Relaxed structures from a DFT study of these cases:
- MoCl5 adsorbed on α-cristobalite SiO2(101) with 4.9 single silanols per nm²
- the reaction O-H* + MoCl5 → O-MoCl4* + HCl on α-cristobalite SiO2(101) with 4.9 single silanols per nm²

They can include metastable forms and reference structures, such as a clean host or a free molecule. Learned potentials proposed many of the starting structures, and made any amorphous part.

A slab (Cl5H16MoO64Si32, net moment 1 μB), relaxed in r2SCAN+rVV10 with the first 40 atoms held:
118
Lattice="12.8567 0 0 -2.0524 12.6918 0 0 0 27.5" pbc="T T F"
H 7.08 2.814 6
H 3.353 5.987 6
H -0.375 9.16 6
H 8.755 12.333 6
H 1.73 0.184 6.474
H 10.859 3.357 6.474
H 7.132 6.53 6.474
H 3.405 9.703 6.474
O 5.86 1.102 7.332
O 2.133 4.275 7.332
O 11.262 7.448 7.332
O 7.535 10.621 7.332
Si 6.589 2.542 7.355
Si 2.862 5.715 7.355
Si -0.866 8.888 7.355
Si 8.264 12.061 7.355
Si 2.254 0.294 7.843
O 9.266 0.518 7.774
Si 11.383 3.467 7.843
O 5.539 3.691 7.774
Si 7.656 6.64 7.843
O 1.812 6.864 7.774
Si 3.929 9.813 7.843
O 10.942 10.037 7.774
O 0 2.816 7.898
O 9.129 5.989 7.898
O 5.402 9.162 7.898
O 1.675 12.335 7.898
Si 5.232 0.017 8.345
O 2.383 1.84 8.29
Si 1.505 3.19 8.345
O 11.512 5.013 8.29
Si 10.634 6.363 8.345
O 7.785 8.186 8.29
Si 6.907 9.536 8.345
O 4.058 11.358 8.29
O 7.806 2.577 8.414
O 4.078 5.75 8.414
O 0.351 8.923 8.414
O 9.48 12.096 8.414
Si 9.108 1.719 8.85
Si 10.778 11.239 8.847
O 10.407 2.676 8.864
Si 5.376 4.894 8.86
O 6.681 5.845 8.864
Si 1.645 8.066 8.851
O 2.956 9.014 8.867
O -0.773 12.191 8.863
O 5.268 0.617 9.848
O 1.544 3.835 9.819
O 10.631 6.985 9.837
O 6.981 10.165 9.823
O 8.932 1.127 10.343
O 1.402 7.514 10.349
O 10.554 10.663 10.334
O 5.169 4.363 10.375
O 0.11 2.133 11.204
O 5.567 8.433 11.202
O 1.768 11.616 11.242
Si 4.618 0.329 11.297
Si 0.886 3.553 11.26
O 9.248 5.326 11.332
Si 10.025 6.745 11.314
Si 6.334 9.859 11.256
O -0.14 4.741 11.62
O 5.258 11.03 11.569
O 3.628 1.541 11.674
O 9.023 7.951 11.698
Si 11.087 10.857 11.848
Si 9.435 1.331 11.87
Si 5.662 4.511 11.915
Si 1.93 7.663 11.869
O 3.415 7.038 11.964
O -0.316 10.179 12
O 10.908 0.723 12.108
O 7.137 3.893 12.08
O -1.602 12.42 12.226
Si 12.459 1.095 12.348
O 9.508 2.883 12.271
Si 4.931 7.447 12.317
O 2.055 9.209 12.337
O 5.789 0.276 12.428
O 2.055 3.55 12.375
Si 8.672 4.262 12.418
O 5.745 6.06 12.394
O 11.225 6.762 12.396
O 7.455 9.92 12.409
Si 1.202 10.584 12.363
Si 5.105 12.172 12.692
O 8.388 0.499 12.796
Si 3.364 2.694 12.781
Si -0.345 5.863 12.772
O 0.947 6.837 12.848
Si 8.801 9.099 12.819
O 10.043 10.134 12.836
O 4.637 3.687 12.857
O 5.028 8.347 13.687
O -0.18 1.786 13.809
O 1.324 11.343 13.79
O 8.758 4.843 13.92
H 5.022 10.31 13.959
O 5.034 11.281 14.115
H 0.719 1.738 14.164
O 2.972 2.028 14.211
O -0.665 5.153 14.195
H -0.428 4.225 14.295
H 9.603 5.152 14.262
O 8.62 8.397 14.256
H 3.454 1.241 14.492
H 1.775 10.923 14.534
H 4.947 7.938 14.553
H 8.125 8.862 14.939
Cl 5.776 0.749 15.698
Cl 9.045 0.085 15.894
Cl 3.173 10.262 16.203
Mo 5.058 11.671 16.309
Cl 6.275 9.667 16.373
Cl 4.99 12.064 18.491

A slab (Cl5H16MoO64Si32, net moment 1 μB), relaxed in r2SCAN+rVV10 with the first 40 atoms held:
118
Lattice="12.8567 0 0 -2.0524 12.6918 0 0 0 27.5" pbc="T T F"
H 7.08 2.814 6
H 3.353 5.987 6
H -0.375 9.16 6
H 8.755 12.333 6
H 1.73 0.184 6.474
H 10.859 3.357 6.474
H 7.132 6.53 6.474
H 3.405 9.703 6.474
O 5.86 1.102 7.332
O 2.133 4.275 7.332
O 11.262 7.448 7.332
O 7.535 10.621 7.332
Si 6.589 2.542 7.355
Si 2.862 5.715 7.355
Si -0.866 8.888 7.355
Si 8.264 12.061 7.355
Si 2.254 0.294 7.843
O 9.266 0.518 7.774
Si 11.383 3.467 7.843
O 5.539 3.691 7.774
Si 7.656 6.64 7.843
O 1.812 6.864 7.774
Si 3.929 9.813 7.843
O 10.942 10.037 7.774
O 0 2.816 7.898
O 9.129 5.989 7.898
O 5.402 9.162 7.898
O 1.675 12.335 7.898
Si 5.232 0.017 8.345
O 2.383 1.84 8.29
Si 1.505 3.19 8.345
O 11.512 5.013 8.29
Si 10.634 6.363 8.345
O 7.785 8.186 8.29
Si 6.907 9.536 8.345
O 4.058 11.358 8.29
O 7.806 2.577 8.414
O 4.078 5.75 8.414
O 0.351 8.923 8.414
O 9.48 12.096 8.414
Si 9.109 1.721 8.85
O 10.408 2.677 8.865
Si 5.378 4.895 8.86
O 6.682 5.846 8.863
Si 1.647 8.066 8.854
O 2.955 9.017 8.865
Si 10.775 11.236 8.851
O -0.775 12.189 8.865
O 5.246 0.62 9.846
O 1.526 3.826 9.825
O 10.663 7.001 9.823
O 6.956 10.174 9.823
O 10.534 10.656 10.336
O 8.931 1.149 10.351
O 5.192 4.36 10.376
O 1.429 7.515 10.357
O 0.113 2.12 11.239
O 9.23 5.306 11.227
O 5.513 8.449 11.178
Si 4.583 0.353 11.294
Si 0.871 3.552 11.269
Si 9.999 6.732 11.263
Si 6.291 9.868 11.251
O 1.714 11.649 11.253
O -0.165 4.742 11.616
O 8.966 7.923 11.604
O 5.239 11.051 11.592
O 3.61 1.584 11.665
Si 9.418 1.348 11.883
Si 5.664 4.539 11.919
Si 1.914 7.689 11.892
Si 11.043 10.823 11.863
O -0.349 10.169 12.014
O 10.886 0.74 12.134
O 7.143 3.94 12.142
O 3.399 7.085 12.063
O 9.504 2.903 12.295
Si 4.93 7.478 12.346
O 2.026 9.24 12.341
O -1.664 12.382 12.262
O 5.758 0.305 12.416
Si 12.443 1.085 12.38
O 2.04 3.586 12.382
Si 8.694 4.296 12.383
O 5.758 6.095 12.364
O 11.161 6.752 12.388
O 7.421 9.892 12.401
Si 1.162 10.608 12.376
Si 5.071 12.204 12.704
O 8.355 0.531 12.796
Si 3.354 2.731 12.782
Si -0.387 5.876 12.754
O 0.895 6.86 12.836
Si 8.748 9.034 12.766
O 10.007 10.046 12.831
O 4.63 3.723 12.855
O -0.181 1.766 13.84
O 8.925 5.005 13.833
O 5.064 8.307 13.752
O 1.271 11.365 13.8
H 4.933 10.39 14.03
O 4.973 11.361 14.145
H 0.72 1.708 14.19
O 2.96 2.073 14.213
H 9.823 4.944 14.188
O -0.749 5.171 14.175
O 8.438 8.305 14.181
H 8.739 7.396 14.291
H 5.866 8.183 14.276
H -0.348 4.317 14.369
H 3.509 1.359 14.559
H 1.739 10.972 14.55
Cl 5.756 0.92 15.6
Cl 8.947 0.307 15.959
Cl 3.083 10.433 16.286
Cl 6.23 9.913 16.406
Mo 4.968 11.837 16.363
Cl 4.814 12.296 18.52

A slab (Cl5H16MoO64Si32, net moment 1 μB), relaxed in r2SCAN+rVV10 with the first 40 atoms held:
118
Lattice="12.8567 0 0 -2.0524 12.6918 0 0 0 27.5" pbc="T T F"
H 7.08 2.814 6
H 3.353 5.987 6
H -0.375 9.16 6
H 8.755 12.333 6
H 1.73 0.184 6.474
H 10.859 3.357 6.474
H 7.132 6.53 6.474
H 3.405 9.703 6.474
O 5.86 1.102 7.332
O 2.133 4.275 7.332
O 11.262 7.448 7.332
O 7.535 10.621 7.332
Si 6.589 2.542 7.355
Si 2.862 5.715 7.355
Si -0.866 8.888 7.355
Si 8.264 12.061 7.355
Si 2.254 0.294 7.843
O 9.266 0.518 7.774
Si 11.383 3.467 7.843
O 5.539 3.691 7.774
Si 7.656 6.64 7.843
O 1.812 6.864 7.774
Si 3.929 9.813 7.843
O 10.942 10.037 7.774
O 0 2.816 7.898
O 9.129 5.989 7.898
O 5.402 9.162 7.898
O 1.675 12.335 7.898
Si 5.232 0.017 8.345
O 2.383 1.84 8.29
Si 1.505 3.19 8.345
O 11.512 5.013 8.29
Si 10.634 6.363 8.345
O 7.785 8.186 8.29
Si 6.907 9.536 8.345
O 4.058 11.358 8.29
O 7.806 2.577 8.414
O 4.078 5.75 8.414
O 0.351 8.923 8.414
O 9.48 12.096 8.414
Si 9.103 1.72 8.849
Si 5.376 4.894 8.847
O 10.409 2.671 8.867
O 6.681 5.845 8.864
Si 1.652 8.065 8.852
O 2.953 9.023 8.862
Si 10.778 11.238 8.855
O -0.774 12.191 8.865
O 5.242 0.656 9.826
O 1.538 3.805 9.838
O 10.666 6.984 9.835
O 6.951 10.181 9.82
O 8.88 1.15 10.344
O 5.158 4.324 10.34
O 1.478 7.49 10.35
O 10.573 10.672 10.355
O 5.515 8.485 11.209
Si 4.587 0.408 11.277
O 0.116 2.14 11.282
Si 0.902 3.558 11.298
O 9.235 5.315 11.268
Si 10.028 6.727 11.292
Si 6.286 9.907 11.256
O 1.753 11.683 11.259
O 3.583 1.615 11.641
O -0.111 4.769 11.634
O 9.005 7.932 11.632
O 5.25 11.099 11.593
Si 9.388 1.325 11.868
Si 5.688 4.521 11.855
Si 1.968 7.7 11.881
Si 11.066 10.858 11.888
O 10.854 0.681 12.045
O 7.152 3.867 12.016
O 3.445 7.091 12.115
O -0.32 10.233 12.089
O 5.834 6.081 12.249
O 9.516 2.879 12.296
O 2.077 9.267 12.258
O -1.679 12.416 12.3
O 5.772 0.41 12.381
Si 12.382 1.096 12.369
O 2.058 3.566 12.429
Si 8.677 4.258 12.363
O 11.19 6.74 12.415
Si 4.994 7.456 12.356
O 7.44 9.927 12.39
Si 1.216 10.628 12.374
Si 5.027 12.226 12.728
O 8.356 0.528 12.832
Si 3.407 2.745 12.798
O 4.661 3.762 12.839
Si -0.331 5.898 12.78
O 0.927 6.915 12.831
Si 8.76 9.067 12.76
O 10.025 10.068 12.846
O 12.555 1.811 13.819
O 8.8 4.953 13.83
O 5.22 8.158 13.812
O 1.349 11.29 13.852
O -0.597 5.206 14.221
H 6.122 8.11 14.16
O 8.4 8.367 14.187
H 2.238 11.393 14.21
O 4.719 11.526 14.167
O 3.334 2.087 14.273
H 5.008 10.615 14.297
H 2.758 1.328 14.398
H -0.116 4.395 14.41
H 8.814 7.519 14.378
H 11.86 1.678 14.476
H 9.38 4.523 14.468
Cl 6.754 1.942 15.397
Cl 9.984 2.42 15.668
Cl 7.667 11.955 15.745
Mo 8.363 0.893 16.482
Cl 4.929 12.03 17.421
Cl 8.828 1.669 18.521

A slab (Cl5H16MoO64Si32, net moment 1 μB), relaxed in r2SCAN+rVV10 with the first 40 atoms held:
118
Lattice="12.8567 0 0 -2.0524 12.6918 0 0 0 27.5" pbc="T T F"
H 7.08 2.814 6
H 3.353 5.987 6
H -0.375 9.16 6
H 8.755 12.333 6
H 1.73 0.184 6.474
H 10.859 3.357 6.474
H 7.132 6.53 6.474
H 3.405 9.703 6.474
O 5.86 1.102 7.332
O 2.133 4.275 7.332
O 11.262 7.448 7.332
O 7.535 10.621 7.332
Si 6.589 2.542 7.355
Si 2.862 5.715 7.355
Si -0.866 8.888 7.355
Si 8.264 12.061 7.355
Si 2.254 0.294 7.843
O 9.266 0.518 7.774
Si 11.383 3.467 7.843
O 5.539 3.691 7.774
Si 7.656 6.64 7.843
O 1.812 6.864 7.774
Si 3.929 9.813 7.843
O 10.942 10.037 7.774
O 0 2.816 7.898
O 9.129 5.989 7.898
O 5.402 9.162 7.898
O 1.675 12.335 7.898
Si 5.232 0.017 8.345
O 2.383 1.84 8.29
Si 1.505 3.19 8.345
O 11.512 5.013 8.29
Si 10.634 6.363 8.345
O 7.785 8.186 8.29
Si 6.907 9.536 8.345
O 4.058 11.358 8.29
O 7.806 2.577 8.414
O 4.078 5.75 8.414
O 0.351 8.923 8.414
O 9.48 12.096 8.414
Si 10.776 11.237 8.849
Si 9.108 1.721 8.852
O 10.409 2.676 8.864
Si 5.377 4.895 8.861
O 6.682 5.846 8.864
Si 1.644 8.066 8.852
O 2.955 9.013 8.866
O -0.774 12.19 8.864
O 5.256 0.616 9.848
O 1.537 3.831 9.822
O 10.661 7.002 9.823
O 6.971 10.152 9.832
O 1.397 7.507 10.347
O 10.54 10.661 10.334
O 8.929 1.156 10.356
O 5.183 4.373 10.382
O 0.126 2.111 11.215
O 9.238 5.299 11.223
O 5.512 8.449 11.208
Si 4.606 0.332 11.3
Si 0.881 3.542 11.262
Si 10.006 6.727 11.266
Si 6.323 9.852 11.269
O 1.754 11.62 11.253
O -0.16 4.722 11.615
O 8.973 7.913 11.62
O 5.28 11.049 11.592
O 3.62 1.551 11.676
Si 9.424 1.352 11.888
Si 5.653 4.537 11.927
Si 1.9 7.659 11.875
Si 11.06 10.831 11.857
O 3.38 7.026 11.996
O -0.334 10.171 11.997
O 10.897 0.748 12.123
O 7.138 3.949 12.13
O 9.498 2.905 12.309
Si 4.891 7.466 12.334
O 2.03 9.204 12.338
O -1.644 12.39 12.258
O 5.783 0.29 12.421
Si 12.454 1.087 12.366
O 2.05 3.564 12.376
Si 8.688 4.299 12.381
O 5.725 6.087 12.408
O 11.173 6.736 12.382
O 7.444 9.858 12.425
Si 1.181 10.583 12.37
Si 5.098 12.192 12.711
O 8.375 0.528 12.811
Si 3.357 2.705 12.783
Si -0.386 5.851 12.756
O 0.899 6.833 12.84
Si 8.791 9.024 12.795
O 10.023 10.069 12.826
O 4.632 3.698 12.858
O 4.998 8.366 13.698
O -0.172 1.788 13.819
O 8.888 5.022 13.829
O 1.29 11.334 13.798
H 5.026 10.353 13.994
O 5.003 11.323 14.137
H 0.725 1.724 14.177
O 2.959 2.05 14.215
H 9.785 5.009 14.189
O -0.745 5.136 14.172
O 8.653 8.312 14.236
H -0.407 4.246 14.32
H 8.567 7.353 14.253
H 3.481 1.308 14.542
H 1.76 10.929 14.541
H 4.881 7.979 14.57
Cl 5.661 0.757 15.659
Cl 8.859 0.279 16.027
Cl 3.123 10.2 16.176
Cl 6.295 9.84 16.347
Mo 4.942 11.697 16.364
Cl 4.718 12.031 18.537

A slab (Cl5H16MoO64Si32, net moment 1 μB), relaxed in r2SCAN+rVV10 with the first 40 atoms held:
118
Lattice="12.8567 0 0 -2.0524 12.6918 0 0 0 27.5" pbc="T T F"
H 7.08 2.814 6
H 3.353 5.987 6
H -0.375 9.16 6
H 8.755 12.333 6
H 1.73 0.184 6.474
H 10.859 3.357 6.474
H 7.132 6.53 6.474
H 3.405 9.703 6.474
O 5.86 1.102 7.332
O 2.133 4.275 7.332
O 11.262 7.448 7.332
O 7.535 10.621 7.332
Si 6.589 2.542 7.355
Si 2.862 5.715 7.355
Si -0.866 8.888 7.355
Si 8.264 12.061 7.355
Si 2.254 0.294 7.843
O 9.266 0.518 7.774
Si 11.383 3.467 7.843
O 5.539 3.691 7.774
Si 7.656 6.64 7.843
O 1.812 6.864 7.774
Si 3.929 9.813 7.843
O 10.942 10.037 7.774
O 0 2.816 7.898
O 9.129 5.989 7.898
O 5.402 9.162 7.898
O 1.675 12.335 7.898
Si 5.232 0.017 8.345
O 2.383 1.84 8.29
Si 1.505 3.19 8.345
O 11.512 5.013 8.29
Si 10.634 6.363 8.345
O 7.785 8.186 8.29
Si 6.907 9.536 8.345
O 4.058 11.358 8.29
O 7.806 2.577 8.414
O 4.078 5.75 8.414
O 0.351 8.923 8.414
O 9.48 12.096 8.414
Si 9.103 1.719 8.848
O 10.409 2.67 8.867
Si 5.379 4.894 8.85
O 6.681 5.849 8.863
Si 1.651 8.065 8.854
O 2.953 9.021 8.863
Si 10.778 11.238 8.855
O -0.774 12.191 8.865
O 5.236 0.654 9.828
O 1.536 3.806 9.837
O 10.661 7 9.827
O 6.947 10.182 9.819
O 8.876 1.145 10.34
O 5.194 4.325 10.349
O 1.469 7.49 10.352
O 10.571 10.672 10.355
O 9.24 5.311 11.241
O 5.484 8.508 11.21
Si 4.579 0.416 11.28
O 0.109 2.138 11.278
Si 0.893 3.557 11.295
Si 10.01 6.736 11.275
Si 6.27 9.921 11.253
O 1.744 11.69 11.27
O 3.578 1.628 11.637
O -0.125 4.768 11.624
O 8.979 7.931 11.623
O 5.247 11.125 11.581
Si 9.383 1.329 11.863
Si 5.691 4.542 11.875
Si 1.951 7.699 11.886
Si 11.055 10.858 11.89
O 10.847 0.679 12.044
O 7.157 3.91 12.103
O 3.428 7.095 12.125
O -0.33 10.237 12.098
O 5.821 6.108 12.25
O 9.524 2.885 12.269
O 2.057 9.265 12.263
O -1.691 12.415 12.305
O 5.763 0.425 12.384
Si 12.373 1.097 12.368
O 2.045 3.572 12.429
Si 8.702 4.273 12.37
O 11.172 6.753 12.398
Si 4.973 7.476 12.36
O 7.423 9.933 12.387
Si 1.205 10.632 12.383
Si 5.019 12.241 12.728
O 8.345 0.546 12.831
Si 3.4 2.757 12.796
O 4.646 3.783 12.837
Si -0.357 5.901 12.76
O 0.909 6.905 12.834
Si 8.74 9.067 12.753
O 10.011 10.062 12.84
O 12.547 1.822 13.813
O 8.896 4.957 13.837
O 5.198 8.18 13.815
O 1.342 11.289 13.863
H 9.763 4.84 14.246
O -0.689 5.2 14.191
H 6.099 8.132 14.165
O 8.376 8.368 14.179
H 2.233 11.398 14.215
O 4.706 11.528 14.157
O 3.329 2.099 14.271
H 5.01 10.623 14.292
H 2.746 1.346 14.4
H -0.201 4.399 14.409
H 8.777 7.513 14.37
H 11.862 1.681 14.479
Cl 6.853 1.881 15.517
Cl 7.814 11.982 15.589
Cl 10.082 2.443 15.742
Mo 8.53 0.85 16.507
Cl 5.194 11.877 17.407
Cl 9.033 1.521 18.578

A slab (Cl5H16MoO64Si32, net moment 1 μB), relaxed in r2SCAN+rVV10 with the first 40 atoms held:
118
Lattice="12.8567 0 0 -2.0524 12.6918 0 0 0 27.5" pbc="T T F"
H 7.08 2.814 6
H 3.353 5.987 6
H -0.375 9.16 6
H 8.755 12.333 6
H 1.73 0.184 6.474
H 10.859 3.357 6.474
H 7.132 6.53 6.474
H 3.405 9.703 6.474
O 5.86 1.102 7.332
O 2.133 4.275 7.332
O 11.262 7.448 7.332
O 7.535 10.621 7.332
Si 6.589 2.542 7.355
Si 2.862 5.715 7.355
Si -0.866 8.888 7.355
Si 8.264 12.061 7.355
Si 2.254 0.294 7.843
O 9.266 0.518 7.774
Si 11.383 3.467 7.843
O 5.539 3.691 7.774
Si 7.656 6.64 7.843
O 1.812 6.864 7.774
Si 3.929 9.813 7.843
O 10.942 10.037 7.774
O 0 2.816 7.898
O 9.129 5.989 7.898
O 5.402 9.162 7.898
O 1.675 12.335 7.898
Si 5.232 0.017 8.345
O 2.383 1.84 8.29
Si 1.505 3.19 8.345
O 11.512 5.013 8.29
Si 10.634 6.363 8.345
O 7.785 8.186 8.29
Si 6.907 9.536 8.345
O 4.058 11.358 8.29
O 7.806 2.577 8.414
O 4.078 5.75 8.414
O 0.351 8.923 8.414
O 9.48 12.096 8.414
Si 9.103 1.72 8.849
Si 5.376 4.894 8.847
O 10.409 2.672 8.867
O 6.681 5.845 8.864
Si 1.652 8.066 8.852
O 2.953 9.023 8.862
Si 10.778 11.237 8.854
O -0.775 12.191 8.865
O 5.24 0.655 9.827
O 1.534 3.806 9.837
O 10.667 6.986 9.834
O 6.951 10.183 9.82
O 8.888 1.151 10.346
O 5.159 4.323 10.34
O 1.48 7.486 10.348
O 10.573 10.663 10.35
O 5.519 8.488 11.21
Si 4.589 0.412 11.282
O 0.118 2.142 11.289
Si 0.901 3.562 11.3
O 9.241 5.314 11.265
Si 10.029 6.729 11.29
Si 6.288 9.91 11.257
O 1.754 11.688 11.269
O 3.587 1.621 11.647
O -0.112 4.772 11.64
O 9.004 7.931 11.631
O 5.253 11.102 11.596
Si 9.394 1.327 11.87
Si 5.693 4.521 11.853
Si 1.975 7.699 11.876
Si 11.072 10.85 11.881
O 7.157 3.866 12.01
O 10.861 0.686 12.057
O 3.451 7.088 12.111
O -0.315 10.222 12.078
O 5.841 6.082 12.244
O 2.086 9.267 12.248
O 9.521 2.88 12.3
O -1.668 12.41 12.281
O 5.777 0.415 12.382
Si 12.394 1.089 12.373
O 2.062 3.576 12.426
Si 8.68 4.26 12.361
O 11.19 6.744 12.414
Si 4.999 7.455 12.354
O 7.444 9.93 12.389
Si 1.218 10.623 12.374
Si 5.031 12.23 12.732
O 8.361 0.531 12.832
Si 3.409 2.754 12.8
O 4.669 3.763 12.841
Si -0.329 5.907 12.78
O 0.934 6.918 12.829
Si 8.763 9.068 12.759
O 10.031 10.067 12.843
O -0.266 1.771 13.835
O 8.799 4.957 13.827
O 5.223 8.152 13.812
O 1.337 11.268 13.859
O -0.604 5.231 14.228
H 6.126 8.107 14.158
O 8.402 8.37 14.186
H 2.223 11.405 14.214
O 4.723 11.533 14.171
O 3.325 2.109 14.281
H 5.009 10.621 14.301
H 2.663 1.429 14.435
H 8.818 7.522 14.379
H 11.862 1.721 14.466
H -0.043 4.492 14.48
H 9.391 4.537 14.462
Cl 6.835 2.011 15.383
Cl 10.065 2.526 15.691
Cl 7.742 12.063 15.71
Mo 8.446 0.986 16.485
Cl 5.029 12.104 17.413
Cl 8.91 1.746 18.532

A slab (Cl4H15MoO64Si32, net moment 1 μB), relaxed in r2SCAN+rVV10 with the first 40 atoms held:
116
Lattice="12.8567 0 0 -2.0524 12.6918 0 0 0 27.5" pbc="T T F"
H 7.08 2.814 6
H 3.353 5.987 6
H -0.375 9.16 6
H 8.755 12.333 6
H 1.73 0.184 6.474
H 10.859 3.357 6.474
H 7.132 6.53 6.474
H 3.405 9.703 6.474
O 5.86 1.102 7.332
O 2.133 4.275 7.332
O 11.262 7.448 7.332
O 7.535 10.621 7.332
Si 6.589 2.542 7.355
Si 2.862 5.715 7.355
Si -0.866 8.888 7.355
Si 8.264 12.061 7.355
Si 2.254 0.295 7.843
O 9.267 0.518 7.773
Si 11.383 3.467 7.843
O 5.539 3.691 7.773
Si 7.656 6.64 7.843
O 1.812 6.864 7.773
Si 3.929 9.813 7.843
O 10.941 10.037 7.773
O 0 2.816 7.898
O 9.129 5.989 7.898
O 5.402 9.162 7.898
O 1.675 12.335 7.898
Si 5.232 0.017 8.345
O 2.383 1.84 8.29
Si 1.505 3.19 8.345
O 11.512 5.013 8.29
Si 10.634 6.363 8.345
O 7.785 8.186 8.29
Si 6.907 9.536 8.345
O 4.058 11.358 8.29
O 7.806 2.577 8.414
O 4.078 5.75 8.414
O 0.351 8.923 8.414
O 9.481 12.096 8.414
Si 1.648 8.063 8.848
Si 10.776 11.24 8.843
Si 9.108 1.718 8.855
O 10.408 2.676 8.862
Si 5.377 4.893 8.856
O 6.68 5.847 8.863
O 2.949 9.022 8.867
O -0.769 12.186 8.867
O 5.253 0.639 9.84
O 1.535 3.836 9.819
O 10.649 7.006 9.824
O 6.955 10.156 9.83
O 1.427 7.487 10.34
O 10.543 10.668 10.331
O 8.942 1.136 10.352
O 5.182 4.332 10.359
O 0.146 2.119 11.231
Si 4.648 0.4 11.312
Si 0.89 3.557 11.266
O 9.26 5.321 11.27
Si 10.019 6.75 11.288
O 5.496 8.501 11.264
Si 6.315 9.899 11.284
O 1.813 11.66 11.287
O -0.151 4.733 11.627
O 5.305 11.116 11.608
O 3.618 1.576 11.695
O 8.995 7.941 11.655
Si 11.068 10.846 11.845
Si 9.448 1.339 11.881
Si 5.699 4.519 11.886
Si 1.958 7.617 11.861
O 3.437 7.014 12.006
O -0.313 10.174 11.956
O 10.925 0.723 12.105
O 7.17 3.888 12.064
O 9.556 2.901 12.261
O 5.81 6.075 12.305
O 2.073 9.191 12.282
Si 1.211 10.536 12.253
O -1.597 12.396 12.257
O 5.815 0.379 12.426
Si 12.472 1.086 12.369
O 2.067 3.59 12.371
Si 8.705 4.27 12.379
O 11.213 6.774 12.378
Si 4.957 7.442 12.371
O 7.464 9.896 12.413
O 8.408 0.552 12.836
Si 3.381 2.753 12.794
O 4.672 3.721 12.849
Si -0.363 5.872 12.764
O 0.942 6.833 12.835
Si 8.803 9.07 12.81
O 10.062 10.087 12.834
Si 5.106 12.222 12.769
O -0.167 1.762 13.834
O 1.313 11.205 13.789
O 8.817 4.913 13.862
O 5.13 8.052 13.861
H 4.999 8.994 14.024
O 4.916 11.378 14.142
H 0.728 1.724 14.198
O 2.981 2.136 14.239
H 9.699 5.061 14.223
O -0.72 5.184 14.19
O 8.708 8.439 14.288
H -0.366 4.307 14.369
H 8.028 7.782 14.461
H 3.628 1.664 14.782
H 4.486 11.807 14.893
Cl -0.446 9.362 15.354
Mo 1.09 11.043 15.557
Cl 4.726 0.089 16.009
Cl -0.453 12.333 16.561
Cl 2.429 9.675 16.729
